Relaxed structures from a DFT study of interstitial H near the interface of orthorhombic Hf0.5Zr0.5O2(100) on amorphous Al2O3

They can include metastable forms and reference structures, such as a clean host or a free molecule. Learned potentials proposed many of the starting structures, and made any amorphous part.

A periodic cell (Al108HHf50O362Zr50, charge +1), relaxed in HSE06:
571
Lattice="11.3553 11.343 0 -11.2586 11.343 0 0 0 24.4208" pbc="T T T"
O -4.137 15.307 0.043
O -7.692 8.182 0.126
O 3.625 8.169 0.122
O -3.768 8.667 0.106
O 7.548 8.725 0.055
O -6.83 10.79 0.097
O 4.513 10.763 0.102
O -5.048 12.946 0.094
O 6.278 12.93 0.108
O 7.134 15.346 0.082
O -2.628 17.468 0.15
O 1.351 3.386 0.156
O -2.676 6.102 0.18
O 1.446 14.72 0.162
O -6.544 15.847 0.232
O 4.732 15.841 0.235
O -1.231 10.061 0.397
O -1.16 21.372 0.397
O -0.174 6.438 0.509
O -9.502 10.989 0.519
O 1.813 10.98 0.52
O -2.263 13.533 0.501
O 9.013 13.532 0.494
O -0.12 17.773 0.501
Zr -4.895 11.117 0.942
Zr 4.154 6.383 1.062
Zr 6.328 11.173 1.138
Zr -9.341 12.989 1.132
Zr 1.962 12.969 1.133
Zr -2.385 15.602 1.139
Zr 4.187 17.743 1.069
Zr -2.439 4.249 1.165
Zr -0.21 8.292 1.224
Zr -0.133 19.607 1.245
Hf 1.086 5.065 1.419
Hf 1.134 16.391 1.413
Hf -3.752 7.211 1.509
Hf -8.053 9.743 1.467
Hf 3.225 9.727 1.46
Hf -5.71 14.39 1.465
Hf 5.563 14.412 1.474
Hf -3.698 18.582 1.488
Hf -1.39 11.958 1.554
Hf 9.927 11.954 1.561
O -7.479 13.188 1.796
O 3.835 13.16 1.799
O 8.147 10.971 1.93
O -3.156 10.964 1.961
O -0.657 4.053 2.07
O 1.53 8.608 2.069
O -0.609 15.402 2.078
O 1.594 19.976 2.086
O -5.38 6.177 2.235
O 5.936 6.222 2.241
O -1.858 7.923 2.421
O -1.815 19.29 2.412
O 0.421 1.154 2.486
O 2.802 5.658 2.523
O -6.217 10.228 2.467
O 5.049 10.247 2.5
O 0.464 12.491 2.489
O 2.836 16.998 2.529
O -3.944 14.773 2.558
O 7.343 14.752 2.568
O -7.447 8.01 2.737
O 3.852 8.022 2.743
O -5.206 12.579 2.708
O 6.084 12.561 2.736
O 1.63 3.413 2.782
O -2.944 5.669 2.803
O 1.676 14.75 2.789
O -2.891 17.038 2.777
O -0.762 10.302 2.883
O -0.726 21.672 2.893
O 0.381 6.423 3.087
O -4.208 8.551 3.099
O 7.084 8.591 3.07
O -8.655 10.969 3.114
O 2.635 10.96 3.119
O 0.419 17.805 3.063
O -1.859 13.124 3.212
O 9.445 13.133 3.202
O -6.371 15.32 3.205
O 4.919 15.301 3.216
Zr -2.518 9.66 3.71
Zr 8.795 9.656 3.725
Zr -6.907 11.987 3.73
Zr -0.154 2.9 3.779
Zr 2.11 7.436 3.792
Zr 4.356 11.984 3.778
Zr -0.114 14.238 3.779
Zr 2.163 18.789 3.792
Zr -4.718 5.138 3.871
Zr -4.657 16.483 3.853
Hf 3.081 4.094 4.115
Hf -1.42 6.375 4.079
Hf 5.33 8.639 4.108
Hf -5.975 8.661 4.093
Hf -10.499 10.906 4.106
Hf 0.793 10.903 4.111
Hf -3.695 13.195 4.079
Hf 7.623 13.203 4.1
Hf 3.112 15.448 4.125
Hf -1.372 17.717 4.073
O -3.568 11.128 4.633
O 7.734 11.133 4.622
O -8.058 13.38 4.629
O 3.23 13.388 4.639
O -1.287 4.345 4.665
O -5.85 6.626 4.707
O 5.465 6.625 4.712
O 0.963 8.871 4.657
O -1.237 15.695 4.661
O 1.008 20.219 4.656
O 0.155 1.292 5.122
O 2.421 5.835 5.121
O -2.082 8.11 5.088
O -6.607 10.402 5.118
O 4.696 10.391 5.129
O 0.203 12.637 5.13
O 2.461 17.187 5.125
O -2.034 19.451 5.08
O -4.315 14.891 5.178
O 6.99 14.889 5.189
O 1.325 3.554 5.407
O -3.201 5.838 5.382
O -7.74 8.134 5.385
O 3.568 8.125 5.392
O -5.438 12.648 5.378
O 5.859 12.647 5.386
O 1.368 14.903 5.414
O -3.151 17.182 5.374
O -0.915 10.375 5.456
O -0.87 21.716 5.456
O -0.166 6.583 5.804
O -4.668 8.873 5.797
O 6.651 8.873 5.789
O -9.202 11.106 5.829
O 2.114 11.111 5.827
O -2.406 13.386 5.825
O 8.901 13.384 5.823
O -6.903 15.652 5.837
O 4.403 15.657 5.838
O -0.118 17.929 5.799
Zr -2.554 4.097 6.42
Zr 4.231 6.366 6.416
Zr -0.295 8.636 6.411
Zr -4.792 10.909 6.395
Zr 6.514 10.908 6.401
Zr -9.299 13.139 6.408
Zr 1.995 13.142 6.421
Zr -2.508 15.435 6.413
Zr 4.281 17.718 6.414
Zr -0.242 19.98 6.411
Hf 0.967 5.15 6.726
Hf -3.539 7.431 6.716
Hf -8.043 9.708 6.747
Hf -1.281 11.966 6.732
Hf 10.035 11.965 6.732
Hf -5.76 14.225 6.747
Hf 1.011 16.498 6.731
Hf -3.489 18.768 6.718
Hf 3.258 9.704 6.752
Hf 5.542 14.229 6.755
O -0.722 4.001 7.306
O -5.224 6.277 7.258
O 6.083 6.279 7.259
O 1.535 8.608 7.308
O -2.991 10.84 7.321
O 8.316 10.842 7.317
O -7.473 13.076 7.306
O 3.829 13.08 7.309
O -0.677 15.346 7.308
O 1.586 19.951 7.306
O 0.463 1.122 7.729
O 2.734 5.677 7.707
O 0.505 12.464 7.733
O 2.783 17.022 7.707
O -1.778 7.961 7.763
O -6.251 10.216 7.795
O 5.054 10.214 7.794
O -3.992 14.767 7.755
O 7.315 14.766 7.758
O -1.729 19.305 7.759
O -2.854 5.682 7.989
O -7.405 7.967 8.006
O 3.899 7.965 8.009
O -0.663 10.212 8.045
O -5.113 12.507 8.043
O 6.191 12.506 8.045
O -2.806 17.027 7.987
O -0.613 21.557 8.044
O 1.615 3.401 8.056
O 1.659 14.745 8.061
O 0.388 6.308 8.447
O 7.176 8.532 8.446
O 0.436 17.656 8.447
O -4.131 8.53 8.451
O -8.608 10.824 8.499
O 2.696 10.825 8.499
O -1.847 13.127 8.483
O 9.462 13.127 8.48
O -6.35 15.339 8.486
O 4.956 15.34 8.49
Zr -4.671 5.166 9.016
Zr 2.128 7.388 9.014
Zr -4.624 16.506 9.015
Zr 2.18 18.732 9.013
Zr -0.189 2.869 9.052
Zr -2.456 9.717 9.089
Zr 8.851 9.717 9.088
Zr -6.862 11.93 9.053
Zr 4.443 11.929 9.054
Zr -0.146 14.213 9.056
Hf -10.471 10.818 9.303
Hf 0.832 10.817 9.305
Hf 3.11 4.005 9.371
Hf -1.413 6.395 9.357
Hf -5.912 8.58 9.41
Hf 5.395 8.578 9.409
Hf -3.644 13.197 9.424
Hf 7.665 13.198 9.422
Hf 3.157 15.35 9.374
Hf -1.366 17.739 9.357
O -5.917 6.542 9.832
O 5.39 6.541 9.83
O 0.951 8.815 9.93
O -8.048 13.316 9.947
O 1 20.159 9.928
O -1.22 4.374 9.999
O -3.576 11.178 9.984
O 7.731 11.178 9.981
O 3.261 13.317 9.951
O -1.171 15.719 10.001
O 2.463 5.737 10.239
O 2.511 17.082 10.241
O 0.212 1.198 10.296
O 0.259 12.542 10.298
O -4.215 14.94 10.341
O 7.092 14.94 10.339
O -1.995 8.121 10.418
O -1.946 19.465 10.416
O -3.228 5.891 10.546
O -6.551 10.338 10.511
O 4.755 10.337 10.508
O -3.179 17.233 10.545
O -0.986 10.438 10.64
O 10.322 10.438 10.639
O 1.32 3.484 10.723
O -7.767 8.065 10.667
O 3.539 8.063 10.666
O -5.507 12.695 10.722
O 5.799 12.695 10.722
O 1.368 14.828 10.726
O -4.51 8.904 11.006
O 6.798 8.904 11.002
O -0.172 6.619 11.175
O -9.185 10.93 11.196
O 2.121 10.931 11.194
O -2.354 13.373 11.165
O 8.952 13.372 11.163
O -6.884 15.583 11.226
O 4.421 15.584 11.231
O -0.125 17.963 11.178
Zr -9.381 12.905 11.533
Zr 1.926 12.905 11.534
Zr 4.108 6.28 11.639
Zr 4.157 17.625 11.641
Zr -2.678 4.163 11.654
Zr -0.239 8.76 11.655
Zr -4.784 10.865 11.705
Zr 6.521 10.864 11.702
Zr -2.628 15.507 11.655
Zr -0.188 20.104 11.653
Hf 0.803 5.059 11.89
Hf 0.852 16.403 11.893
Hf -3.425 7.421 11.963
Hf -3.375 18.764 11.962
Hf -7.91 9.543 12.12
Hf 3.393 9.542 12.116
Hf -1.249 11.958 12.183
Hf 10.059 11.959 12.18
Hf -5.932 14.078 12.229
Hf 5.371 14.075 12.23
O 5.91 6.849 12.335
O -5.399 6.851 12.34
O -0.851 4.132 12.654
O 2.358 5.93 12.732
O -2.864 10.684 12.717
O 8.444 10.687 12.713
O -0.802 15.474 12.658
O 2.407 17.277 12.733
O 1.51 8.54 12.791
O -7.844 13.327 12.764
O 3.461 13.323 12.769
O 1.56 19.886 12.793
O 0.385 1.649 12.928
O 0.436 12.989 12.93
O -4.156 14.727 12.961
O 7.148 14.726 12.958
O -2.989 5.711 13.096
O -1.624 8.089 13.131
O -0.185 10.357 13.119
O -2.939 17.055 13.096
O -1.573 19.434 13.132
O -0.136 21.701 13.119
O -6.094 9.793 13.186
O 5.208 9.793 13.178
O -5.151 12.256 13.217
O 6.156 12.254 13.214
O -7.488 7.711 13.434
O 3.819 7.707 13.431
O -3.909 8.25 13.838
O 7.396 8.261 13.829
O -1.881 1.983 13.905
Al -0.343 2.99 13.943
O 1.366 3.875 13.918
Al -5.675 7.807 13.892
Al 5.633 7.807 13.882
O -8.429 10.443 13.905
O 2.873 10.441 13.903
O -1.829 13.321 13.905
Al -0.29 14.33 13.945
O 1.417 15.22 13.914
Al 2.112 7.165 14.048
Al -2.627 9.507 14.085
Al 8.682 9.511 14.079
O 4.461 15.143 14.141
O -6.846 15.153 14.131
Al 2.163 18.508 14.051
Al 2.892 2.91 14.191
Al 1.204 9.916 14.2
Al 2.937 14.247 14.197
Al 1.256 21.259 14.196
Al -3.341 14.07 14.36
Al 7.961 14.074 14.36
O 0.316 6.378 14.465
O 0.366 17.72 14.471
Al -3.626 5.755 14.741
Al -1.124 7.358 14.742
Al -3.573 17.089 14.743
Al -1.073 18.704 14.742
O -5.378 6.088 14.79
O 5.934 6.087 14.787
Al -4.852 11.667 14.844
Al 6.454 11.668 14.841
Al -7.085 9.944 15.01
Al 4.217 9.941 15.005
Al 4.477 5.181 15.198
Al 4.527 16.518 15.203
O 1.584 8.425 15.291
O -3.519 10.548 15.272
O 7.79 10.553 15.269
O 1.635 19.77 15.292
O -3.23 4.149 15.408
Al 0.965 4.971 15.402
O 2.758 5.818 15.358
O -1.269 9.053 15.408
O -3.166 15.486 15.41
Al 1.019 16.31 15.404
O 2.812 17.161 15.359
O -1.22 20.401 15.41
O -6.026 8.526 15.493
O 5.279 8.524 15.48
O -4.252 13.148 15.497
O 7.047 13.152 15.496
O -0.509 3.888 15.58
O -10.52 10.975 15.643
O 0.78 10.972 15.647
O -8.89 13.44 15.554
O 2.394 13.443 15.559
O -0.451 15.219 15.586
O -2.375 6.592 15.739
O -2.331 17.945 15.732
O -6.232 11.312 15.812
O 5.071 11.313 15.804
O -8.058 9.925 16.531
O 3.241 9.926 16.525
Al -9.57 12.235 16.504
Al 1.717 12.238 16.515
Al -1.948 4.019 16.639
Al -0.284 9.957 16.595
Al -1.889 15.334 16.647
Al -0.226 21.301 16.591
O 4.45 4.896 16.95
Al -5.178 8.147 16.998
Al 6.138 8.143 16.977
Al 2.211 8.631 16.952
Al -3.084 10.301 16.966
Al 8.234 10.301 16.959
O 4.504 16.233 16.956
Al 2.268 19.973 16.951
O -2.217 2.345 17.238
O 1.163 5.224 17.225
Al -3.923 13.326 17.192
Al 7.387 13.335 17.186
O 1.223 16.563 17.225
O -3.442 8.627 17.335
O 7.869 8.628 17.328
O -2.171 13.671 17.264
O -4.656 6.461 17.431
O -4.602 17.8 17.418
Al 2.919 5.65 17.476
O -1.481 10.902 17.452
O 9.837 10.912 17.451
Al -6.953 10.988 17.497
Al 4.344 10.992 17.483
Al 2.976 16.993 17.482
O 0.503 1.4 17.74
Al -2.752 6.878 17.686
Al -2.697 18.215 17.669
O 3.076 7.369 17.781
O 0.716 9.152 17.817
O -3.938 11.637 17.769
O 7.395 11.645 17.769
O 0.536 12.723 17.762
O 3.137 18.713 17.781
O 0.772 20.497 17.813
O -5.956 9.409 17.935
O 5.342 9.403 17.901
O -8.458 11.961 17.86
O 2.846 11.965 17.859
O -4.807 14.562 17.894
O 6.511 14.566 17.907
Al -5.313 16.198 17.902
Al 5.999 16.201 17.912
O -2.346 5.07 17.999
O -2.277 16.412 17.985
Al -1.164 1.234 18.128
Al -1.133 12.553 18.181
O -0.98 7.13 18.277
O -0.924 18.472 18.266
Al 0.213 5.831 18.606
Al 0.269 17.173 18.6
O -6.192 11.636 19.003
O 5.12 11.631 18.988
Al -9.606 12.406 19.175
Al 1.705 12.405 19.186
O 3.091 5.321 19.3
Al 0.046 8.321 19.317
O 3.158 16.669 19.306
Al 0.101 19.66 19.304
O 1.204 6.975 19.508
Al -4.369 11.434 19.479
Al 6.935 11.426 19.462
O 1.263 18.32 19.497
Al -6.316 9.206 19.617
Al 4.972 9.18 19.569
O -1.159 2.043 19.745
O -3.331 6.806 19.729
O -5.4 16.273 19.668
O 5.926 16.278 19.682
O -3.285 18.138 19.711
O 1.649 2.811 19.766
O -0.475 4.688 19.761
Al 3.042 7.216 19.764
O -8.09 9.185 19.846
O 3.209 9.178 19.834
O -1.084 13.412 19.77
O 1.722 14.158 19.767
O -0.412 16.036 19.76
Al 3.103 18.572 19.764
O -6.324 7.467 19.876
O 4.975 7.453 19.865
Al -2.221 16.45 19.939
Al -2.277 5.122 19.962
O -10.777 11.173 19.985
O 0.541 11.175 20.005
O -1.467 8.894 20.148
O -2.525 11.482 20.084
O -1.419 20.229 20.128
O 8.745 11.448 20.164
Al 3.024 3.861 20.25
Al 6.302 6.447 20.34
O 6.399 9.957 20.296
O -6.828 14.171 20.333
O 4.497 14.165 20.348
O -3.145 15.018 20.312
Al 3.094 15.206 20.253
Al 0.039 3.146 20.393
O -3.174 3.669 20.367
Al -5.001 6.461 20.353
O -4.915 10.008 20.37
Al -6.812 12.415 20.445
Al 4.515 12.406 20.44
O -4.476 12.963 20.374
O 6.824 12.965 20.352
Al 0.116 14.503 20.409
O -8.491 11.868 20.51
O 2.837 11.862 20.515
Al -4.996 14.713 20.467
Al 6.316 14.719 20.482
Al -2.681 13.288 20.647
Al 8.611 13.267 20.64
Al -1.064 10.586 20.673
Al 10.249 10.57 20.666
Al -9.252 10.227 20.75
Al 2.063 10.222 20.759
O 0.833 8.923 20.986
O 0.876 20.266 20.971
Al -2.402 7.694 21.147
Al -2.349 19.014 21.105
O -1.933 17.317 21.544
O -1.986 5.988 21.561
O 3.043 7.149 21.818
O 3.081 18.506 21.823
O 2.469 4.273 21.938
O 2.562 15.616 21.947
O -3.563 8.711 22.042
O 7.751 8.688 22.015
Al 6.337 10.209 22.024
O -6.268 11.642 21.977
O 5.098 11.593 21.957
O 0.15 2.719 22.113
O -4.892 6.267 22.091
Al -4.999 10.3 22.118
O 0.253 14.078 22.124
O -4.84 17.592 22.079
O -5.04 14.87 22.282
O 6.268 14.892 22.301
Al 0.268 8.101 22.419
O -8.534 10.087 22.426
O 2.813 10.075 22.423
O -1.018 10.549 22.426
O 10.32 10.524 22.425
O 8.7 13.287 22.448
O -2.535 13.4 22.416
O 0.524 17.667 22.44
Al 0.352 19.425 22.407
O 0.463 6.343 22.453
O -6.015 8.894 22.573
O 5.316 8.873 22.573
Al 2.12 5.885 22.655
Al 2.184 17.222 22.655
Al -7.717 8.547 22.815
Al 3.605 8.529 22.81
Al 1.735 2.958 22.905
O -1.444 7.972 22.908
H 8.06 11.71 22.877
Al 1.836 14.29 22.911
O -1.371 19.291 22.874
Al -4.714 7.79 23.121
Al 6.615 7.759 23.109
Al -7.635 11.481 23.106
Al 3.724 11.461 23.103
O 7.605 10.898 23.196
Al -1.258 5.99 23.291
Al -1.192 17.322 23.273
Al -1.155 2.446 23.442
Al 8.944 9.477 23.398
Al -2.465 9.571 23.414
O -3.894 10.858 23.408
O -8.565 12.934 23.387
O 2.796 12.918 23.384
Al -3.984 13.847 23.382
Al -1.083 13.801 23.429
Al 7.303 13.922 23.433
Al -5.2 16.326 23.408
Al 6.081 16.36 23.423
O -1.329 4.203 23.752
O 0.81 8.928 23.841
Al 0.231 10.663 23.829
O -1.225 15.56 23.773
O 0.87 20.242 23.846
Al 0.312 21.988 23.845
O -0.203 1.066 24.237
O -0.12 12.424 24.238
O -5.398 6.696 24.343
O 5.945 6.693 24.345
O 2.431 5.818 24.381
O 2.476 17.172 24.384
